Relaxed surfaces of Ca2FeSbO6 (P21/c)

Miller indices refer to the conventional cell with roughly a = 5.5 Å, b = 5.6 Å, c = 9.5 Å, beta = 124.9°. A slab's termination, or an adsorbate's site, needn't be the most stable one. Unless it was free, the lattice is the bulk crystal's, which may come from another functional.

A (001) slab (16 Ca, 8 Fe, 48 O and 8 Sb atoms), relaxed in r2SCAN+U with the first 28 atoms held:
80
Lattice="7.7707 0 0 -0.184 7.7685 0 0 0 28.9585" pbc="T T F"
O 4.22 1.999 12.961
O 1.896 3.552 12.974
O 0.243 5.883 12.961
O 5.689 7.436 12.974
Sb 0.024 0.024 13.335
Fe 3.909 0.024 13.335
Fe -0.068 3.909 13.335
Sb 3.817 3.909 13.335
O 1.945 0.381 13.696
O 7.391 1.934 13.708
O 5.738 4.265 13.696
O 3.414 5.818 13.708
O 4.37 0.271 15.289
Ca 1.681 2.116 15.265
Ca 5.658 2.21 15.274
O 3.589 3.45 15.25
O 0.393 4.155 15.289
Ca 5.475 6 15.265
Ca 1.681 6.094 15.274
O 7.383 7.334 15.25
O 1.999 0.39 16.832
O 7.399 1.988 16.844
O 5.792 4.274 16.832
O 3.422 5.872 16.844
Fe 0.032 0.033 17.205
Sb 3.917 0.033 17.205
Sb -0.06 3.917 17.205
Fe 3.825 3.917 17.205
O 4.307 0.19 7.533
O 3.654 3.494 7.521
O 0.33 4.075 7.533
O 7.448 7.378 7.521
Ca 5.477 2.161 7.728
Ca 1.817 2.252 7.726
Ca 1.5 6.046 7.728
Ca 5.61 6.136 7.726
O 1.982 0.412 9.096
O 7.311 1.973 9.126
O 5.775 4.297 9.096
O 3.334 5.857 9.126
Fe 0.002 0.049 9.398
Fe 3.795 3.933 9.398
Sb 3.885 0.006 9.457
Sb -0.092 3.89 9.457
O 4.249 1.932 9.801
O 1.834 3.48 9.806
O 0.272 5.816 9.801
O 5.627 7.364 9.806
O 0.244 0.477 11.42
Ca 5.961 1.719 11.41
Ca 2.159 1.807 11.426
O 7.247 3.667 11.379
O 4.038 4.361 11.42
Ca 1.984 5.603 11.41
Ca 5.952 5.691 11.426
O 3.269 7.551 11.379
O 4.218 1.957 17.595
O 1.853 3.563 17.607
O 0.241 5.841 17.595
O 5.646 7.447 17.607
O 0.28 0.486 19.131
O 7.263 3.663 19.128
O 4.073 4.37 19.131
O 3.286 7.547 19.128
Ca 5.922 1.733 19.227
Ca 2.174 1.866 19.234
Ca 1.945 5.617 19.227
Ca 5.967 5.751 19.234
O 4.098 2.007 20.772
O 1.913 3.696 20.784
O 0.12 5.891 20.772
O 5.707 7.58 20.784
Sb 0.104 0.065 21.022
Fe 7.665 3.8 21.022
Sb 3.897 3.95 21.022
Fe 3.688 7.684 21.022
O 1.986 0.355 21.385
O 7.447 1.942 21.397
O 5.779 4.239 21.385
O 3.47 5.826 21.397

A (10-1) slab (16 Ca, 8 Fe, 48 O and 8 Sb atoms), relaxed in r2SCAN+U:
80
Lattice="7.7404 0 0 0 11.1187 0 0 0 25.4002" pbc="T T F"
O 0.106 1.79 7.734
O 3.822 1.761 7.708
O 0.106 7.35 7.734
O 3.822 7.32 7.708
O 5.795 5.298 8.057
O 5.795 10.858 8.057
Ca 5.888 2.891 8.28
Ca 5.888 8.451 8.28
Ca 1.931 2.904 8.522
Ca 1.931 8.463 8.522
Sb 3.974 0.141 8.699
Fe 7.697 0.249 8.655
O 2.02 5.297 8.745
Sb 3.974 5.701 8.699
Fe 7.697 5.808 8.655
O 2.02 10.856 8.745
O 4.174 3.927 9.637
O 4.174 9.486 9.637
O 7.475 3.903 9.713
O 7.475 9.462 9.713
O 4.217 1.028 10.391
O 7.453 1.051 10.391
O 4.217 6.588 10.391
O 7.453 6.61 10.391
O 1.95 2.561 10.816
O 1.95 8.121 10.816
Sb 0.033 2.773 11.316
Fe 3.89 2.787 11.328
Ca 5.857 5.244 11.342
Sb 0.033 8.332 11.316
Fe 3.89 8.346 11.328
Ca 5.857 10.803 11.342
Ca 1.966 0.219 11.368
Ca 1.966 5.779 11.368
O 5.85 2.931 11.801
O 5.85 8.491 11.801
O 0.417 4.386 12.409
O 0.417 9.945 12.409
O 3.539 4.423 12.453
O 3.539 9.982 12.453
O 0.388 1.642 12.948
O 0.388 7.202 12.948
O 3.513 1.607 12.99
O 3.513 7.166 12.99
O 5.817 0.153 13.598
O 5.817 5.712 13.598
Ca 1.963 3 14.033
Ca 1.963 8.56 14.033
Fe 0.037 0.007 14.071
Ca 5.809 2.464 14.058
Fe 0.037 5.567 14.071
Sb 3.894 5.554 14.085
Ca 5.809 8.023 14.058
Sb 3.894 11.113 14.085
O 1.976 5.344 14.583
O 1.976 10.903 14.583
O 4.212 3.832 15.011
O 7.449 3.81 15.006
O 4.212 9.392 15.011
O 7.449 9.37 15.006
O 4.195 1.123 15.687
O 4.195 6.683 15.687
O 7.487 1.152 15.766
O 7.487 6.711 15.766
O 1.905 2.519 16.651
Sb 7.692 2.925 16.699
Fe 3.97 3.034 16.747
O 1.905 8.079 16.651
Sb 7.692 8.484 16.699
Fe 3.97 8.593 16.747
Ca 1.996 0.129 16.877
Ca 1.996 5.688 16.877
Ca 5.78 0.118 17.126
Ca 5.78 5.678 17.126
O 5.875 2.524 17.352
O 5.875 8.084 17.352
O 0.106 4.544 17.69
O 3.819 4.575 17.669
O 0.106 10.104 17.69
O 3.819 10.135 17.669

A (010) slab (16 Ca, 8 Fe, 48 O and 8 Sb atoms), relaxed in r2SCAN+U:
80
Lattice="7.7404 0 0 -0.0319 10.8584 0 0 0 25.6736" pbc="T T F"
O 0.117 1.694 7.747
O 3.719 1.665 7.684
O 0.101 7.124 7.747
O 3.704 7.095 7.684
Ca 5.861 2.58 8.37
O 1.947 4.935 8.411
Ca 5.845 8.01 8.37
O 1.932 10.364 8.411
Fe 0.1 0.179 8.725
O 5.77 0.244 8.733
Fe 0.084 5.608 8.725
O 5.754 5.673 8.733
Sb 3.789 0.106 8.763
Ca 1.889 2.7 8.75
Sb 3.773 5.535 8.763
Ca 1.873 8.129 8.75
O 4.148 3.79 9.638
O 4.132 9.219 9.638
O 7.404 3.781 9.762
O 7.388 9.21 9.762
O 3.514 1.026 10.436
O 0.339 1.054 10.447
O 0.323 6.484 10.447
O 3.498 6.455 10.436
Ca 5.825 5.35 11.136
Ca 5.809 10.779 11.136
O 1.923 3.223 11.265
O 1.907 8.652 11.265
Sb 0.014 2.745 11.418
Fe 3.833 2.749 11.421
Sb -0.002 8.174 11.418
Fe 3.817 8.179 11.421
O 5.815 2.264 11.513
O 5.799 7.693 11.513
Ca 1.916 0.063 11.833
Ca 1.901 5.492 11.833
O 7.39 4.341 12.545
O 7.374 9.77 12.545
O 4.212 4.38 12.576
O 4.196 9.809 12.576
O 3.524 1.626 13.129
O 0.353 1.667 13.097
O 0.337 7.096 13.097
O 3.508 7.056 13.129
Ca 5.782 2.777 13.844
Ca 5.766 8.206 13.844
O 1.937 4.978 14.165
O 1.921 10.407 14.165
Sb 3.892 0.029 14.255
Fe 7.712 0.036 14.255
Sb 3.877 5.458 14.255
Fe 7.696 5.466 14.255
O 5.801 0.505 14.406
O 5.785 5.934 14.406
Ca 1.96 2.634 14.538
Ca 1.944 8.063 14.538
O 7.378 3.74 15.24
O 4.202 3.767 15.225
O 4.186 9.196 15.225
O 7.362 9.17 15.24
O 3.546 1.067 15.911
O 3.53 6.496 15.911
O 0.282 1.077 16.025
O 0.266 6.506 16.025
Sb 7.65 2.819 16.915
O 1.893 2.947 16.948
Fe 3.959 2.891 16.948
Ca 5.75 5.413 16.922
Sb 7.634 8.248 16.915
Fe 3.943 8.32 16.948
O 1.877 8.376 16.948
Ca 5.734 10.842 16.922
O 5.824 2.22 17.265
Ca 1.982 5.294 17.299
O 5.808 7.649 17.265
Ca 1.966 10.723 17.299
O 3.977 4.407 17.923
O 3.961 9.836 17.923
O 7.583 4.384 17.987
O 7.567 9.813 17.987

A (111) slab (16 Ca, 8 Fe, 48 O and 8 Sb atoms), relaxed in r2SCAN+U:
80
Lattice="7.7707 0 0 0.1999 10.9549 0 0 0 25.6274" pbc="T T F"
O 4.208 9.265 7.597
O 0.128 1.686 7.742
O 4.064 3.671 7.721
O 7.645 7.138 7.759
O 1.972 5.355 8.203
Ca 1.905 2.857 8.41
Ca 6.011 2.746 8.538
Ca 1.798 8.09 8.549
O 5.641 0.428 8.737
Ca 5.812 8.023 8.713
O 2.008 10.423 8.722
Fe 7.739 0.195 8.76
Sb 3.835 5.242 8.78
Fe 7.842 5.665 8.792
Sb 3.979 10.73 8.758
O 5.805 5.399 9.036
O 3.715 7.07 9.526
O 3.298 1.462 9.729
O 0.258 3.8 9.778
O 7.485 9.313 9.778
O 0.575 6.66 10.361
O 4.255 9.793 10.435
O 0.128 1.01 10.522
O 3.521 4.358 10.46
O 5.749 2.674 10.926
Ca 5.837 0.115 11.252
Ca 2.05 0.058 11.361
Sb 7.675 2.739 11.43
O 5.883 7.649 11.37
Fe 3.923 8.132 11.433
Sb 7.799 8.222 11.405
Fe 3.805 2.66 11.456
Ca 5.548 5.335 11.525
O 1.961 8.688 11.506
Ca 1.774 5.261 11.694
O 1.839 2.708 11.92
O 7.444 4.418 12.45
O 4.09 1 12.528
O 3.563 6.511 12.536
O 7.332 9.736 12.601
O 4.279 3.887 13.025
O 7.322 1.668 13.098
O 0.278 7.111 13.09
O 4.167 9.205 13.177
O 2.002 10.915 13.707
Ca 2.067 8.362 13.932
O 1.879 4.935 14.121
Ca 6.064 8.287 14.1
Fe 7.606 0.007 14.17
Sb 3.813 5.401 14.221
Fe 7.688 5.491 14.193
Sb 3.936 10.884 14.196
Ca 1.591 2.61 14.266
O 5.728 5.973 14.258
Ca 5.574 2.552 14.374
O 5.862 10.949 14.701
O 3.513 1.658 15.105
O 7.357 3.829 15.191
O 0.319 9.265 15.166
O 3.266 6.964 15.265
O 4.125 4.31 15.848
O 3.583 9.823 15.849
O 0.343 1.206 15.898
O 0.126 6.553 16.101
O 5.807 8.224 16.591
Fe 3.77 7.959 16.835
Sb 7.777 8.381 16.846
O 5.77 2.24 16.889
Fe 3.673 2.473 16.866
Sb 7.632 2.893 16.868
O 1.833 3.199 16.905
Ca 5.799 5.601 16.913
Ca 2.044 5.532 17.076
Ca 5.601 10.878 17.089
Ca 1.935 10.767 17.217
O 1.869 8.269 17.424
O 3.513 0.983 17.885
O 3.966 6.486 17.868
O 7.547 9.952 17.906
O 7.401 4.357 18.03

A (11-3) slab (16 Ca, 8 Fe, 48 O and 8 Sb atoms), relaxed in r2SCAN+U:
80
Lattice="7.7707 0 0 -0.1682 10.9779 0 0 0 25.6603" pbc="T T F"
O 3.966 1.76 7.742
O 7.574 3.753 7.744
O 3.578 7.201 7.701
O 7.417 9.239 7.803
O 1.795 10.876 8.189
Ca 1.692 8.409 8.408
Ca 1.854 2.739 8.452
Ca 5.552 8.341 8.592
Ca 5.92 2.592 8.735
O 1.966 5.046 8.687
Sb 3.785 0.211 8.838
Fe 7.655 5.24 8.756
Sb 3.805 5.676 8.816
O 5.78 5.972 8.76
Fe -0.114 10.749 8.785
O 5.757 0.049 9.04
O 0.192 1.67 9.7
O 4.245 3.95 9.712
O 3.495 9.38 9.664
O 0.416 7.063 9.87
O 3.343 1.197 10.413
O 7.426 4.383 10.483
O 3.596 6.549 10.525
O 0.214 9.896 10.477
O 5.791 8.233 10.942
Ca 5.662 5.645 11.327
O 5.833 2.241 11.396
Sb 0.001 2.688 11.419
Fe 3.877 2.801 11.408
Ca 1.652 5.577 11.368
Sb -0.05 8.197 11.439
O 1.914 3.249 11.496
Fe 3.836 8.282 11.475
Ca 5.972 10.878 11.561
Ca 1.944 10.788 11.742
O 1.872 8.263 11.957
O 0.361 1.09 12.512
O 7.407 6.574 12.534
O 4.068 9.967 12.509
O 4.324 4.32 12.651
O 7.273 9.373 13.01
O 3.633 1.625 13.148
O 4.19 7.119 13.126
O 7.529 3.726 13.151
O 1.955 5.43 13.704
Ca 1.883 2.905 13.918
Ca 5.626 2.815 14.102
Sb 3.994 0.027 14.241
Fe -0.01 5.411 14.186
Sb 3.876 5.496 14.222
O 1.912 10.444 14.164
O 5.932 0.474 14.263
Ca 5.935 8.048 14.334
Ca 2.174 8.116 14.293
Fe -0.051 10.891 14.253
O 5.806 5.46 14.719
O 0.23 7.144 15.136
O 0.65 1.519 15.247
O 3.613 3.797 15.184
O 4.171 9.311 15.178
O 3.411 6.63 15.791
O 7.351 9.743 15.948
O 3.803 1.046 15.96
O 0.331 4.314 15.997
O 6.008 2.666 16.621
Sb 0.209 2.504 16.822
Sb 0.022 8.018 16.845
Ca 5.845 0.124 16.926
Fe 3.94 2.945 16.876
O 5.817 7.722 16.901
Fe 3.942 8.454 16.906
O 1.861 8.649 16.972
Ca 6.045 5.353 17.069
Ca 1.974 10.955 17.21
Ca 2.134 5.285 17.253
O 2.032 2.817 17.471
O 0.029 0.956 17.919
O 4.179 4.456 17.858
O 4.023 9.941 17.917
O 0.249 6.493 17.96

A (11-1) slab (16 Ca, 8 Fe, 48 O and 8 Sb atoms), relaxed in r2SCAN+U with the first 30 atoms held:
80
Lattice="7.7404 0 0 -0.0159 7.7706 0 0 0 29.3174" pbc="T T F"
Ca 1.931 6.209 11.779
Ca 1.948 2.232 11.874
O 1.922 4.301 13.113
O 4.247 6.037 13.218
O 7.383 5.99 13.22
O 5.8 0.641 13.333
Fe 0.016 0.184 13.576
Sb 3.886 0.184 13.576
Sb 0.008 4.069 13.576
Fe 3.878 4.069 13.576
O 1.956 7.497 13.819
O 0.374 2.149 13.932
O 3.51 2.102 13.935
O 5.834 3.838 14.039
Ca 5.809 5.907 15.278
Ca 5.826 1.93 15.373
O 0.385 4.473 15.485
O 3.52 4.472 15.532
O 4.236 7.644 15.504
O 7.372 7.643 15.552
Ca 1.946 2.416 15.664
Ca 1.948 6.209 15.758
O 1.938 0.508 16.997
O 4.263 2.244 17.102
O 7.399 2.197 17.104
O 5.8 4.619 17.218
Sb 0.024 0.276 17.46
Fe 3.894 0.276 17.46
Fe 0.016 4.161 17.46
Sb 3.886 4.161 17.46
O 0.326 4.268 7.747
O 4.253 7.515 7.724
O 7.372 7.555 7.726
Ca 5.727 1.48 7.791
O 3.524 4.191 7.758
Ca 5.834 5.866 7.77
Ca 1.789 2.444 7.99
Ca 1.942 5.96 8.032
O 1.927 0.38 9.124
O 7.39 2.031 9.298
O 4.266 2.056 9.38
O 5.771 4.462 9.499
Fe 3.854 0.065 9.61
Fe 7.722 4.027 9.639
Sb 0.044 0.112 9.656
Sb 3.865 3.975 9.69
O 1.95 3.521 9.966
O 3.452 5.897 10.013
O 0.397 5.973 10.009
O 5.84 7.617 10.076
Ca 5.804 1.93 11.396
Ca 5.81 5.744 11.514
O 0.389 0.5 11.574
O 3.526 0.476 11.643
O 4.228 3.681 11.621
O 7.365 3.682 11.671
O 1.977 3.7 17.749
O 0.382 6.13 17.831
O 3.507 6.074 17.837
O 5.855 0.042 17.935
Ca 5.822 2.076 19.213
O 0.38 0.699 19.367
O 3.575 0.701 19.375
O 4.265 3.859 19.402
O 7.362 3.86 19.41
Ca 5.821 5.962 19.365
Ca 1.975 2.393 19.732
Ca 1.944 6.279 19.656
O 7.59 6.148 21.007
O 4.059 6.187 21.003
O 5.834 0.549 21.095
O 1.929 4.385 21.067
Fe 0.06 0.4 21.26
Sb 3.892 0.369 21.266
Fe 4.002 4.155 21.304
Sb 7.698 4.188 21.297
O 1.983 0.04 21.56
O 0.294 2.295 21.623
O 3.643 2.271 21.629
O 5.839 4.137 21.818

A (11-2) slab (24 Ca, 12 Fe, 72 O and 12 Sb atoms), relaxed in r2SCAN+U:
120
Lattice="7.7707 0 0 -0.1523 17.3352 0 0 0 25.7381" pbc="T T F"
O 1.924 6.852 7.392
Sb 7.63 7.004 7.648
O 5.543 6.401 7.652
O 0.03 3.122 7.917
Fe 3.747 7.087 7.853
O 3.94 11.752 7.972
O 4.166 8.781 8.366
O 0.004 0.068 8.468
Ca 5.985 4.28 8.738
Ca 2.234 13.045 8.81
Ca 1.74 4.254 8.85
O 7.449 8.508 8.85
Ca 5.664 12.962 8.881
O 5.567 1.829 9.005
O 3.581 0.089 9.068
O 1.806 10.182 9.063
O 0.089 5.8 9.155
Sb 7.606 1.761 9.268
O 4.038 14.452 9.267
Sb 3.757 10.449 9.369
Fe 3.789 1.722 9.544
O 7.205 14.868 9.492
O 3.377 6.385 9.575
Fe -0.032 10.39 9.591
Ca 5.53 16.46 9.593
O 1.881 2 9.743
O 3.912 3.744 9.693
O 0.112 12.313 9.67
O 5.741 10.557 9.836
Ca 1.394 16.552 9.936
Ca 1.753 7.997 10.188
Ca 5.538 7.956 10.208
O 7.35 3.385 10.537
O 3.35 11.999 10.592
O 5.704 5.655 10.906
O 1.776 14.342 10.882
O 7.314 0.696 10.998
O 3.536 9.244 10.984
Sb 3.794 5.179 11.108
Sb 7.628 13.832 11.061
Fe 3.79 13.969 11.096
Fe 7.662 5.224 11.222
O 1.871 4.737 11.275
O 5.715 13.341 11.32
O 4.112 1.407 11.413
O 0.284 9.825 11.391
O 4.282 15.806 11.726
O 0.371 7.079 11.765
Ca 2.026 2.499 12.081
Ca 6.025 2.46 12.181
Ca 5.87 11.199 12.181
O 3.566 6.719 12.316
Ca 2.036 11.183 12.272
O 7.417 15.381 12.324
O 1.806 17.205 12.294
O 5.799 8.464 12.409
O 4.23 4 12.627
O 0.255 12.634 12.585
Sb 3.883 0.021 12.778
Fe 7.578 17.304 12.778
Sb -0.074 8.646 12.96
Fe 3.849 8.698 12.96
O 7.349 4.667 13.111
O 3.402 13.37 13.153
O 5.78 0.204 13.329
O 0.243 1.948 13.423
O 1.85 8.798 13.444
O 4.01 10.622 13.414
Ca 1.62 14.82 13.466
Ca 5.554 6.207 13.557
Ca 5.557 14.804 13.557
Ca 1.783 6.168 13.658
O 3.438 1.588 13.973
O 7.145 10.197 14.012
O 7.468 7.26 14.326
O 3.372 16.178 14.347
O 5.712 12.662 14.417
Fe 3.917 3.443 14.516
O 1.938 3.93 14.463
Sb 0.015 3.488 14.631
Fe 7.636 12.034 14.642
O 4.265 7.971 14.74
Sb 3.798 12.171 14.676
O 5.875 3.012 14.833
O 0.12 16.759 14.754
O 1.88 11.661 14.855
O 0.306 14.004 15.146
O 4.228 5.282 15.201
Ca 2.055 0.671 15.549
Ca 6.042 0.711 15.53
Ca 2.263 9.451 15.802
O 5.685 15.446 15.902
O 7.667 4.923 16.045
O 1.927 6.667 15.995
Ca 5.897 9.543 16.145
O 3.544 13.69 16.068
Fe 3.688 15.613 16.147
O 0.431 2.282 16.163
Fe 0.019 6.945 16.195
O 4.222 11.135 16.246
Sb -0.101 15.554 16.37
Sb 3.972 6.907 16.47
O 7.389 11.551 16.471
O 3.719 2.866 16.583
O 6.011 6.838 16.733
O 0.227 8.579 16.67
O 1.85 15.822 16.676
O 4.131 0.159 16.888
Ca 2.069 4.413 16.888
Ca 1.422 12.957 16.928
Ca 5.763 13.041 16.858
Ca 5.594 4.388 17
O 3.805 8.599 17.27
O 7.262 17.222 17.373
O 3.779 5.545 17.822
O 7.487 14.25 17.766
Fe 0.061 1.581 17.885
Sb 3.949 1.663 18.09
O 6.036 2.266 18.086
O 1.885 1.817 18.347

A (110) slab (24 Ca, 12 Fe, 72 O and 12 Sb atoms), relaxed in r2SCAN+U:
120
Lattice="7.7707 0 0 0.2158 17.306 0 0 0 26.7294" pbc="T T F"
O 0.046 1.537 7.629
O 1.968 3.595 8.019
O 5.666 3.095 8.181
Sb 7.738 3.324 8.226
Fe 3.821 3.53 8.43
O 7.514 8.263 8.401
O 3.903 16.934 8.456
O 7.422 5.144 8.766
Ca 5.628 0.759 8.87
Ca 1.815 0.758 9.068
Ca 1.507 9.387 9.189
Ca 5.851 9.474 9.297
O 1.96 6.767 9.429
O 6.036 15.385 9.406
O 4.049 5.031 9.533
O 0.445 13.697 9.458
Fe 7.722 6.94 9.635
O 3.549 2.198 9.738
O 7.513 10.905 9.786
O 3.689 8.838 9.873
O 4.282 11.542 9.94
Fe 4.12 15.849 9.903
Sb 3.775 6.908 10.04
Sb 7.887 15.475 10.025
O 0.223 2.907 10.12
O 7.513 0.132 10.155
O 2.084 15.762 10.232
O 5.713 7.048 10.281
Ca 6.111 12.9 10.288
Ca 2.366 12.987 10.541
Ca 1.864 4.485 10.61
Ca 6.072 4.462 10.685
O 0.429 8.52 11.057
O 4.584 17.26 11.122
O 1.962 10.831 11.418
O 4.322 14.321 11.356
O 5.728 2.271 11.538
Fe 3.958 10.491 11.466
Fe 7.688 1.686 11.632
O 0.22 5.709 11.565
Sb 3.816 1.755 11.654
Sb 7.786 10.374 11.652
O 1.896 1.227 11.752
O 5.838 9.849 11.754
O 3.439 6.496 11.877
O 7.572 15.145 11.89
O 3.298 3.582 12.217
O 7.288 12.211 12.236
Ca 5.631 7.719 12.649
Ca 1.819 16.36 12.61
Ca 1.66 7.734 12.812
O 4.164 11.92 12.834
O 2.015 13.659 12.8
Ca 5.778 16.296 12.781
O 5.742 5.01 12.937
O 0.149 3.259 12.96
O 7.329 0.47 13.159
O 3.519 9.155 13.187
Sb 3.946 13.834 13.273
Fe 7.825 13.795 13.312
Fe 3.787 5.217 13.419
Sb 7.665 5.179 13.457
O 0.322 9.857 13.543
O 4.067 1.237 13.572
O 5.869 14.002 13.793
O 3.692 15.754 13.77
Ca 5.834 2.716 13.95
O 1.826 5.353 13.93
O 7.448 7.092 13.896
Ca 2.181 11.279 13.92
Ca 2.021 2.652 14.122
Ca 5.981 11.293 14.082
O 4.324 6.801 14.494
O 0.543 15.43 14.514
O 4.039 3.867 14.841
O 0.402 12.516 14.854
O 1.729 0.479 14.977
O 5.774 9.163 14.976
Fe 3.708 0.02 15.099
Sb 3.825 8.639 15.078
Sb 7.796 17.257 15.077
O 3.621 13.302 15.164
O 5.884 16.741 15.192
O 1.879 8.18 15.311
Fe 7.653 8.521 15.265
O 7.289 4.691 15.373
O 7.028 1.752 15.608
O 3.412 10.492 15.673
Ca 5.539 14.55 16.046
Ca 1.977 14.527 16.122
Ca 1.475 6.025 16.189
Ca 5.5 6.112 16.444
O 5.899 11.964 16.449
O 1.757 3.25 16.498
O 3.883 1.574 16.575
O 3.618 16.105 16.611
Sb 3.725 3.537 16.706
Sb 7.837 12.104 16.691
Fe 7.492 3.163 16.828
O 7.33 7.469 16.79
O 4.099 8.107 16.945
O 0.152 10.174 16.856
O 0.293 16.815 16.993
Fe 3.89 12.072 17.095
O 7.563 13.981 17.197
O 5.576 3.627 17.324
O 3.396 5.316 17.272
O 1.881 12.245 17.301
Ca 5.761 9.537 17.434
Ca 2.334 9.625 17.542
Ca 1.81 0.948 17.664
Ca 5.768 0.947 17.862
O 4.189 13.868 17.963
O 7.708 2.078 18.274
O 4.098 10.749 18.329
Fe 7.791 15.482 18.3
Sb 3.874 15.688 18.505
O 5.946 15.917 18.549
O 1.874 15.418 18.711
O 3.58 0.169 19.101

A (012) slab (32 Ca, 16 Fe, 96 O and 16 Sb atoms), relaxed in r2SCAN+U with the first 64 atoms held:
160
Lattice="10.8584 0 0 0.0227 13.5477 0 0 0 29.0229" pbc="T T F"
O 3.866 11.914 11.984
O 9.295 11.914 11.984
O 1.119 12.741 12.303
O 6.548 12.741 12.303
O 3.822 5.586 12.569
O 9.251 5.586 12.569
Ca 0.083 1.264 12.769
Ca 5.512 1.264 12.769
O 2.25 7.928 12.817
O 7.679 7.928 12.817
Fe 0.023 4.422 12.923
Fe 5.452 4.422 12.923
Sb 0.034 11.196 12.923
Sb 5.463 11.196 12.923
O 3.225 0.917 13.029
O 8.654 0.917 13.029
Ca 5.392 7.581 13.077
Ca 10.821 7.581 13.077
O 1.653 3.259 13.278
O 7.082 3.259 13.278
O 4.379 9.651 13.544
O 9.808 9.651 13.544
O 1.632 10.479 13.863
O 7.061 10.479 13.863
O 4.335 3.271 14.165
O 9.764 3.271 14.165
O 0.522 5.669 14.437
O 5.951 5.669 14.437
Ca 2.689 12.526 14.35
Ca 8.118 12.526 14.35
Sb 2.737 2.141 14.511
Sb 8.167 2.141 14.511
Fe 2.749 8.915 14.511
Fe 8.178 8.915 14.511
O 4.976 12.161 14.586
O 10.405 12.161 14.586
Ca 2.809 5.304 14.673
Ca 8.238 5.304 14.673
O 1.14 1.011 14.858
O 6.569 1.011 14.858
O 3.866 7.351 15.16
O 9.295 7.351 15.16
O 1.119 8.178 15.479
O 6.548 8.178 15.479
O 3.822 1.023 15.745
O 9.251 1.023 15.745
Ca 0.106 10.249 15.946
Ca 5.535 10.249 15.946
O 2.25 3.365 15.994
O 7.679 3.365 15.994
Sb 0.034 6.634 16.1
Sb 5.463 6.634 16.1
Fe 0.045 13.407 16.1
Fe 5.475 13.407 16.1
O 3.248 9.902 16.206
O 8.677 9.902 16.206
Ca 5.392 3.018 16.254
Ca 10.821 3.018 16.254
O 1.676 12.244 16.454
O 7.105 12.244 16.454
O 4.379 5.089 16.72
O 9.808 5.089 16.72
O 1.632 5.916 17.039
O 7.061 5.916 17.039
O 3.208 12.417 7.062
O 2.29 5.652 7.185
Ca 2.829 7.603 7.961
Ca 2.645 0.792 8.217
O 0.412 1.121 8.173
O 1.625 9.686 8.187
Fe 2.693 4.417 8.354
O 4.976 7.704 8.375
Sb 2.752 11.173 8.357
O 3.768 2.811 8.6
O 6.477 3.604 9.088
O 1.044 3.772 9.163
Ca 5.998 5.842 9.279
O 9.68 10.061 9.303
O 4.272 10.477 9.256
Ca 10.153 12.227 9.503
O 1.99 12.395 9.635
Sb 0.164 2.097 9.761
Sb 5.316 2.283 9.753
Ca 10.75 5.694 9.815
Fe 5.396 8.784 9.783
O 7.896 12.392 9.786
O 4.361 0.555 9.9
O 3.4 5.449 9.873
O 8.504 5.501 9.858
O 1.574 7.57 9.947
Fe 0.128 9.028 9.916
Ca 5.736 12.222 9.992
O 7.066 7.894 10.168
O 9.83 0.779 10.53
O 1.743 1.502 10.734
O 6.839 1.453 10.726
O 9.838 7.734 10.943
Ca 7.986 3.547 11.081
O 4.199 7.984 11.068
O 10.349 3.277 11.234
Ca 8.254 9.943 11.185
O 5.952 10.242 11.241
Ca 2.638 3.599 11.287
Sb 2.751 6.683 11.315
Sb 8.148 6.724 11.335
O 0.677 10.158 11.347
Fe 8.15 13.516 11.254
O 4.808 3.088 11.439
Fe 2.663 13.379 11.351
Ca 2.895 9.877 11.627
O 1.181 5.522 11.703
O 6.51 5.567 11.661
O 9.746 12.307 17.32
Ca 8.031 7.953 17.396
O 4.416 12.263 17.362
O 6.096 1.195 17.584
Ca 8.266 0.683 17.736
Fe 8.263 4.451 17.672
O 10.249 7.674 17.674
Sb 2.779 11.106 17.688
Sb 8.176 11.146 17.708
O 0.555 1.006 17.789
Fe 2.776 4.315 17.768
O 4.974 7.588 17.782
Ca 2.672 7.887 17.838
Ca 2.918 0.735 17.942
O 6.728 9.846 17.955
O 1.089 10.096 18.08
O 4.065 2.829 18.297
O 9.161 2.78 18.29
O 1.074 3.503 18.493
O 3.861 9.935 18.855
Ca 5.191 5.608 19.031
O 6.544 3.727 19.122
Fe 10.799 8.802 19.106
O 9.352 10.26 19.077
O 3.031 5.438 19.237
Fe 5.53 9.046 19.24
Ca 0.176 12.135 19.208
O 2.422 12.329 19.164
O 7.527 12.381 19.15
Sb 5.588 1.999 19.269
Sb 10.74 2.185 19.262
O 8.937 5.437 19.388
Ca 0.775 5.601 19.524
O 1.246 7.768 19.72
Ca 4.929 11.988 19.744
O 6.655 7.353 19.766
O 9.862 0.511 19.862
O 4.427 0.678 19.935
O 7.136 1.473 20.423
O 5.951 10.126 20.648
Sb 8.176 6.658 20.666
Fe 8.234 13.414 20.67
O 10.493 3.164 20.849
Ca 8.259 3.492 20.806
O 9.301 8.146 20.839
Ca 8.098 10.229 21.063
O 8.634 12.18 21.84
O 7.719 5.414 21.96
